Relaxed structures: F-43m ZnSe(100) on I-4 ZnAl2Se4(100)

4 cells of ZnSe(100) on 1 of ZnAl2Se4(100), with [010] along [010]; the film is strained by −1.8% and −3.9% in the plane and +3.3% along its normal. The learned potential PET-MAD placed the film on the substrate, for up to three pairs of terminations. DFT then relaxed up to 6 Å on each side of the interface, with the rest of the substrate held and the rest of the film rigid, and the same atoms of each slab alone.

The interface (14 Al, 56 Se and 35 Zn atoms), relaxed in r2SCAN+rVV10:
105
Lattice="5.5429 0 0 0 10.8518 0 0 0 53.76" pbc="T T F"
Se 1.463 1.282 6.785
Se 4.113 4.137 6.896
Al 2.74 2.65 8.128
Zn 0.349 0.457 8.617
Al 5.171 4.981 8.717
Se 4.135 6.881 9.673
Se 1.454 9.416 9.727
Se 4.095 1.47 9.824
Se 1.417 3.954 9.791
Al 2.786 10.835 11.142
Zn 2.758 5.45 11.174
Al 0.011 8.152 11.155
Se 1.373 1.414 12.472
Se 4.231 3.991 12.524
Se 1.403 6.86 12.615
Se 4.083 9.417 12.559
Zn 0 0 13.927
Al 2.771 2.713 13.927
Al 0 5.426 13.927
Se 4.14 6.86 15.239
Se 1.312 3.991 15.331
Se 1.46 9.417 15.295
Se 4.175 1.435 15.387
Al 2.771 0 16.699
Zn 2.771 5.426 16.699
Al 0 8.139 16.699
Se 1.368 1.435 18.011
Se 4.231 3.991 18.067
Se 4.083 9.417 18.102
Se 1.403 6.86 18.158
Zn 0 0 19.47
Al 2.771 2.713 19.47
Al 0 5.426 19.47
Se 4.135 6.861 20.778
Se 1.458 9.422 20.833
Se 4.182 1.433 20.924
Se 1.308 3.989 20.873
Zn 2.751 5.437 22.218
Al 5.539 8.144 22.236
Al 2.783 10.847 22.23
Se 1.373 1.436 23.542
Se 4.23 4.002 23.582
Se 4.091 9.426 23.637
Se 1.395 6.848 23.693
Al 2.804 2.692 24.957
Al 5.461 5.489 25
Zn 0.093 10.77 25.015
Se 4.107 6.862 26.323
Se 1.492 9.38 26.317
Se 4.143 1.348 26.412
Se 1.388 4.077 26.381
Zn 2.861 5.515 27.842
Zn 0.03 8.18 27.757
Zn 2.662 10.762 27.824
Zn 5.518 2.702 27.889
Se 1.387 1.359 29.293
Se 4.148 4.08 29.298
Se 1.379 6.79 29.267
Se 4.158 9.491 29.266
Zn 2.767 2.712 30.749
Zn 0.018 5.444 30.736
Zn 2.775 8.14 30.716
Zn 5.527 10.836 30.728
Se 4.156 1.354 32.186
Se 1.381 4.072 32.188
Se 4.154 6.785 32.182
Se 1.385 9.492 32.18
Zn 2.769 -0.001 33.635
Zn 5.541 2.712 33.635
Zn 2.769 5.425 33.635
Zn 5.541 8.138 33.635
Se 1.384 1.355 35.093
Se 4.155 4.068 35.093
Se 1.384 6.781 35.093
Se 4.155 9.494 35.093
Zn 5.541 -0.001 36.551
Zn 2.769 2.712 36.551
Zn 5.541 5.425 36.551
Zn 2.769 8.138 36.551
Se 4.155 1.355 38.008
Se 1.384 4.068 38.008
Se 4.155 6.781 38.008
Se 1.384 9.494 38.008
Zn 2.769 -0.001 39.466
Zn 5.541 2.712 39.466
Zn 2.769 5.425 39.466
Zn 5.541 8.138 39.466
Se 1.384 1.355 40.924
Se 4.155 4.068 40.924
Se 1.384 6.781 40.924
Se 4.155 9.494 40.924
Zn 0.012 0.011 42.377
Zn 2.753 2.702 42.378
Zn 0.012 5.436 42.377
Zn 2.753 8.128 42.378
Se 4.158 1.358 43.84
Se 4.158 6.784 43.84
Se 1.382 4.07 43.859
Se 1.382 9.495 43.859
Zn 5.217 3.04 45.233
Zn 3.1 5.102 45.229
Zn 5.217 8.466 45.233
Zn 3.1 10.528 45.229
Se 4.152 4.064 46.975
Se 4.152 9.49 46.975

The strained slab of F-43m ZnSe(100) alone (28 Se and 28 Zn atoms), relaxed in r2SCAN+rVV10:
56
Lattice="5.5429 0 0 0 10.8518 0 0 0 34.56" pbc="T T F"
Se 4.155 1.362 6.833
Se 4.155 6.788 6.833
Zn 3.114 0.342 8.596
Zn 5.199 2.377 8.598
Zn 3.114 5.768 8.597
Zn 5.199 7.803 8.598
Se 1.384 1.358 9.974
Se 4.155 4.072 9.995
Se 1.384 6.784 9.974
Se 4.155 9.498 9.995
Zn 2.748 2.729 11.453
Zn 0.02 5.412 11.453
Zn 2.748 8.155 11.453
Zn 0.02 10.838 11.453
Se 4.155 1.356 12.895
Se 1.383 4.069 12.921
Se 4.155 6.782 12.895
Se 1.383 9.495 12.921
Zn 2.769 -0.001 14.362
Zn 5.541 2.712 14.362
Zn 2.769 5.425 14.362
Zn 5.541 8.138 14.362
Se 1.384 1.355 15.82
Se 4.155 4.068 15.82
Se 1.384 6.781 15.82
Se 4.155 9.494 15.82
Zn 5.541 -0.001 17.278
Zn 2.769 2.712 17.278
Zn 5.541 5.425 17.278
Zn 2.769 8.138 17.278
Se 4.155 1.355 18.736
Se 1.384 4.068 18.736
Se 4.155 6.781 18.736
Se 1.384 9.494 18.736
Zn 2.769 -0.001 20.194
Zn 5.541 2.712 20.194
Zn 2.769 5.425 20.194
Zn 5.541 8.138 20.194
Se 1.384 1.355 21.651
Se 4.155 4.068 21.651
Se 1.384 6.781 21.651
Se 4.155 9.494 21.651
Zn 0.012 0.011 23.105
Zn 2.753 2.702 23.106
Zn 0.012 5.436 23.105
Zn 2.753 8.128 23.106
Se 4.158 1.358 24.568
Se 1.382 4.07 24.586
Se 4.158 6.784 24.568
Se 1.382 9.495 24.586
Zn 5.217 3.04 25.961
Zn 3.1 5.102 25.957
Zn 5.217 8.466 25.961
Zn 3.1 10.528 25.957
Se 4.152 4.064 27.703
Se 4.152 9.49 27.703

The interface (14 Al, 56 Se and 35 Zn atoms), relaxed in r2SCAN+rVV10:
105
Lattice="5.5429 0 0 0 10.8518 0 0 0 53.76" pbc="T T F"
Se 1.463 1.282 6.86
Se 4.113 4.137 6.972
Al 2.74 2.65 8.203
Zn 0.349 0.457 8.692
Al 5.171 4.981 8.793
Se 4.135 6.881 9.749
Se 1.454 9.416 9.803
Se 4.095 1.47 9.899
Se 1.417 3.954 9.866
Zn 2.758 5.45 11.249
Al 0.011 8.152 11.231
Al 2.786 10.835 11.217
Se 1.373 1.414 12.547
Se 4.231 3.991 12.599
Se 4.083 9.417 12.634
Se 1.403 6.86 12.691
Zn 0 0 14.002
Al 2.771 2.713 14.002
Al 0 5.426 14.002
Se 4.14 6.86 15.314
Se 1.312 3.991 15.406
Se 1.46 9.417 15.371
Se 4.175 1.435 15.462
Al 2.771 0 16.774
Zn 2.771 5.426 16.774
Al 0 8.139 16.774
Se 1.368 1.435 18.086
Se 4.231 3.991 18.142
Se 1.403 6.86 18.234
Se 4.083 9.417 18.177
Zn 0 0 19.545
Al 2.771 2.713 19.545
Al 0 5.426 19.545
Se 4.139 6.889 20.828
Se 1.447 9.398 20.894
Se 4.173 1.412 21.003
Se 1.313 4.008 20.954
Zn 2.771 5.496 22.282
Al 5.529 8.145 22.314
Al 2.758 10.815 22.306
Se 1.445 1.438 23.624
Se 4.117 3.989 23.643
Se 4.056 9.375 23.745
Se 1.402 6.907 23.815
Zn 5.224 0.355 24.823
Al 0.331 5.021 24.761
Al 2.784 2.677 25.273
Se 1.365 4.064 26.536
Se 4.214 1.429 26.601
Zn 2.945 0.203 28.555
Zn 2.711 5.424 28.872
Se 1.176 7.043 29.101
Se 4.328 9.332 29.098
Se 1.225 1.562 29.175
Se 4.353 3.927 29.183
Zn 2.758 8.217 30.605
Zn 0.006 10.847 30.611
Zn 2.774 2.73 30.679
Zn 0.002 5.506 30.65
Se 4.168 1.361 32.107
Se 1.392 4.131 32.109
Se 4.126 6.835 32.097
Se 1.393 9.54 32.11
Zn 2.769 0.04 33.568
Zn 5.54 2.751 33.55
Zn 2.776 5.471 33.57
Zn 5.538 8.177 33.551
Se 1.384 1.397 35.017
Se 4.156 4.11 35.017
Se 1.384 6.823 35.017
Se 4.156 9.536 35.017
Zn 5.542 0.04 36.475
Zn 2.77 2.753 36.475
Zn 5.542 5.466 36.475
Zn 2.77 8.179 36.475
Se 4.156 1.397 37.933
Se 1.384 4.11 37.933
Se 4.156 6.823 37.933
Se 1.384 9.536 37.933
Zn 2.77 0.04 39.391
Zn 5.542 2.753 39.391
Zn 2.77 5.466 39.391
Zn 5.542 8.179 39.391
Se 1.384 1.397 40.849
Se 4.156 4.11 40.849
Se 1.384 6.823 40.849
Se 4.156 9.536 40.849
Zn 5.542 0.04 42.306
Zn 2.77 2.753 42.306
Zn 5.542 5.466 42.306
Zn 2.77 8.179 42.306
Se 4.149 1.408 43.762
Se 1.39 4.096 43.761
Se 4.149 6.833 43.762
Se 1.39 9.522 43.761
Zn 2.768 0.04 45.228
Zn 5.54 2.753 45.24
Zn 2.768 5.466 45.228
Zn 5.54 8.178 45.24
Se 1.19 1.193 46.742
Se 4.354 4.316 46.742
Se 1.19 6.619 46.742
Se 4.354 9.742 46.742
Zn 2.768 2.759 46.894
Zn 2.768 8.185 46.894

The strained slab of F-43m ZnSe(100) alone (28 Se and 28 Zn atoms), relaxed in r2SCAN+rVV10:
56
Lattice="5.5429 0 0 0 10.8518 0 0 0 32" pbc="T T F"
Zn 2.763 0.042 7.044
Zn 2.763 5.467 7.046
Se 1.181 1.602 7.194
Se 4.346 3.903 7.193
Se 1.181 7.027 7.196
Se 4.346 9.33 7.19
Zn 5.537 0.037 8.694
Zn 2.765 2.75 8.707
Zn 5.536 5.462 8.695
Zn 2.767 8.176 8.705
Se 4.14 1.377 10.174
Se 1.389 4.121 10.174
Se 4.139 6.804 10.175
Se 1.391 9.547 10.174
Zn 2.766 0.036 11.637
Zn 5.537 2.748 11.614
Zn 2.766 5.461 11.637
Zn 5.538 8.175 11.614
Se 1.378 1.39 13.079
Se 4.149 4.103 13.079
Se 1.378 6.816 13.079
Se 4.149 9.529 13.079
Zn 5.535 0.034 14.537
Zn 2.763 2.747 14.537
Zn 5.535 5.46 14.537
Zn 2.763 8.172 14.537
Se 4.149 1.39 15.995
Se 1.378 4.103 15.995
Se 4.149 6.816 15.995
Se 1.378 9.529 15.995
Zn 2.763 0.034 17.453
Zn 5.535 2.747 17.453
Zn 2.763 5.46 17.453
Zn 5.535 8.172 17.453
Se 1.378 1.39 18.91
Se 4.149 4.103 18.91
Se 1.378 6.816 18.91
Se 4.149 9.529 18.91
Zn 5.535 0.034 20.368
Zn 2.763 2.747 20.368
Zn 5.535 5.46 20.368
Zn 2.763 8.172 20.368
Se 4.142 1.401 21.824
Se 1.383 4.09 21.823
Se 4.142 6.827 21.824
Se 1.383 9.516 21.823
Zn 2.762 0.033 23.29
Zn 5.534 2.746 23.302
Zn 2.762 5.459 23.29
Zn 5.534 8.172 23.302
Se 1.183 1.186 24.804
Se 4.347 4.31 24.804
Se 1.183 6.612 24.804
Se 4.347 9.736 24.804
Zn 2.762 2.752 24.956
Zn 2.762 8.178 24.956
